Relaxed structures: BaFeSi3

The outermost plane of Fe on both faces of a (100) film of BaFeSi3 was replaced by Co, Ni or Cu. The film has 20 atoms in its cell. They relaxed, at the in-plane lattice that an earlier step gave it.

A (100) film of BaFeSi3, about 8 Å thick (on the ordered crystal's own axes), spin-polarized, relaxed in PBEsol:
20
Lattice="4.2417 0 0 0 9.919 0 0 0 19.3623" pbc="T T F"
Ba 2.121 4.986 6.226
Fe 2.121 1.389 6.608
Si 2.121 8.882 6.562
Si 0 2.446 6.69
Si 0 7.511 6.714
Si 0 4.095 8.531
Si 2.121 2.52 8.629
Si 2.121 7.407 8.624
Fe 0 6.42 8.651
Ba 0 9.916 8.702
Fe 2.121 1.46 10.712
Si 0 2.448 10.739
Ba 2.121 4.957 10.66
Si 0 7.479 10.733
Si 2.121 9.054 10.831
Si 2.121 2.552 12.648
Si 2.121 7.406 12.672
Si 0 3.922 12.801
Fe 0 6.349 12.754
Ba 0 0.027 13.136

A (100) film of BaFeSi3, about 8 Å thick (on the ordered crystal's own axes), spin-polarized, relaxed in r2SCAN (doubtful):
20
Lattice="4.2417 0 0 0 9.919 0 0 0 19.3623" pbc="T T F"
Ba 2.121 5.052 6.052
Si 2.121 8.814 6.447
Fe 2.121 1.331 6.487
Si 0 7.509 6.531
Si 0 2.482 6.555
Si 0 4.017 8.421
Si 2.121 2.573 8.52
Si 2.121 7.435 8.493
Fe 0 6.432 8.586
Ba 0 0.008 8.697
Ba 2.121 4.967 10.665
Fe 2.121 1.473 10.776
Si 0 7.532 10.843
Si 0 2.476 10.869
Si 2.121 8.976 10.941
Si 2.121 2.55 12.832
Si 2.121 7.442 12.807
Si 0 3.854 12.916
Fe 0 6.291 12.875
Ba 0 0.092 13.311

A (100) film of BaFeSi3, about 8 Å thick (on the ordered crystal's own axes), with Co for the outermost Fe, relaxed in PBEsol:
20
Lattice="4.2417 0 0 0 9.919 0 0 0 19.9078" pbc="T T F"
Ba 2.121 4.929 6.512
Si 0 2.33 6.941
Si 2.121 9.045 6.895
Co 2.121 1.455 6.952
Si 0 7.602 6.985
Si 0 4.016 8.809
Fe 0 6.387 8.839
Si 2.121 7.422 8.867
Ba 0 0.006 9.024
Si 2.121 2.462 8.965
Ba 2.121 4.965 10.884
Si 0 7.422 10.943
Si 0 2.462 11.041
Fe 2.121 1.428 11.069
Si 2.121 8.976 11.099
Si 2.121 2.643 12.923
Si 0 4.085 13.013
Co 0 6.414 12.956
Si 2.121 7.289 12.967
Ba 0 9.888 13.396

A (100) film of BaFeSi3, about 8 Å thick (on the ordered crystal's own axes), with Co for the outermost Fe, relaxed in r2SCAN:
20
Lattice="4.2417 0 0 0 9.919 0 0 0 19.9078" pbc="T T F"
Ba 2.121 4.944 6.349
Si 2.121 9.023 6.849
Co 2.121 1.451 6.911
Si 0 2.336 6.864
Si 0 7.59 6.918
Si 0 4.008 8.719
Fe 0 6.4 8.801
Si 2.121 7.401 8.767
Si 2.121 2.484 8.928
Ba 0 0.016 9.033
Ba 2.121 4.975 10.874
Si 0 7.443 10.98
Fe 2.121 1.441 11.107
Si 0 2.442 11.141
Si 2.121 8.967 11.189
Si 2.121 2.63 12.99
Co 0 6.411 12.997
Si 2.121 7.296 13.044
Si 0 4.064 13.059
Ba 0 9.903 13.559

A (100) film of BaFeSi3, about 8 Å thick (on the ordered crystal's own axes), with Ni for the outermost Fe, relaxed in PBEsol:
20
Lattice="4.2417 0 0 0 9.919 0 0 0 19.9078" pbc="T T F"
Ba 2.121 4.922 6.516
Si 2.121 8.968 6.835
Si 0 2.392 6.946
Ni 2.121 1.414 6.976
Si 0 7.57 7.003
Si 0 4.032 8.815
Fe 0 6.398 8.879
Si 2.121 7.421 8.855
Ba 0 0.019 8.985
Si 2.121 2.517 8.962
Ba 2.121 4.979 10.922
Si 0 7.476 10.946
Fe 2.121 1.439 11.029
Si 0 2.461 11.053
Si 2.121 8.991 11.093
Si 2.121 2.611 12.905
Ni 0 6.373 12.931
Si 2.121 7.351 12.962
Si 0 4.009 13.073
Ba 0 9.881 13.392

A (100) film of BaFeSi3, about 8 Å thick (on the ordered crystal's own axes), with Ni for the outermost Fe, relaxed in r2SCAN:
20
Lattice="4.2417 0 0 0 9.919 0 0 0 19.9078" pbc="T T F"
Ba 2.121 4.932 6.373
Si 2.121 8.944 6.779
Ni 2.121 1.41 6.942
Si 0 2.4 6.893
Si 0 7.556 6.961
Si 0 4.025 8.751
Si 2.121 7.412 8.77
Si 2.121 2.533 8.92
Fe 0 6.411 8.859
Ba 0 0.031 8.989
Ba 2.121 4.99 10.919
Fe 2.121 1.452 11.049
Si 0 7.493 10.987
Si 0 2.452 11.138
Si 2.121 8.984 11.157
Si 2.121 2.597 12.947
Ni 0 6.369 12.966
Si 2.121 7.359 13.015
Si 0 3.985 13.129
Ba 0 9.891 13.535

A (100) film of BaFeSi3, about 8 Å thick (on the ordered crystal's own axes), with Cu for the outermost Fe, relaxed in PBEsol:
20
Lattice="4.2417 0 0 0 9.919 0 0 0 19.9078" pbc="T T F"
Ba 2.121 4.974 6.515
Si 2.121 8.834 6.786
Cu 2.121 1.345 6.918
Si 0 2.491 6.972
Si 0 7.525 7.007
Si 0 4.077 8.825
Ba 0 0.015 8.946
Fe 0 6.418 8.917
Si 2.121 7.419 8.883
Si 2.121 2.556 8.973
Si 0 7.515 10.935
Fe 2.121 1.458 10.99
Si 0 2.46 11.024
Ba 2.121 4.975 10.962
Si 2.121 9.036 11.083
Si 2.121 2.565 12.901
Si 2.121 7.45 12.936
Cu 0 6.305 12.99
Si 0 3.875 13.122
Ba 0 0.014 13.393

A (100) film of BaFeSi3, about 8 Å thick (on the ordered crystal's own axes), with Cu for the outermost Fe, relaxed in r2SCAN:
20
Lattice="4.2417 0 0 0 9.919 0 0 0 19.9078" pbc="T T F"
Ba 2.121 4.979 6.39
Si 2.121 8.822 6.74
Cu 2.121 1.349 6.891
Si 0 2.493 6.926
Si 0 7.517 6.959
Si 0 4.06 8.785
Si 2.121 7.416 8.818
Ba 0 0.028 8.944
Fe 0 6.425 8.885
Si 2.121 2.565 8.969
Si 0 7.524 10.939
Fe 2.121 1.465 11.023
Ba 2.121 4.988 10.964
Si 0 2.456 11.089
Si 2.121 9.019 11.123
Si 2.121 2.558 12.949
Cu 0 6.308 13.017
Si 2.121 7.453 12.982
Si 0 3.862 13.168
Ba 0 0.019 13.517
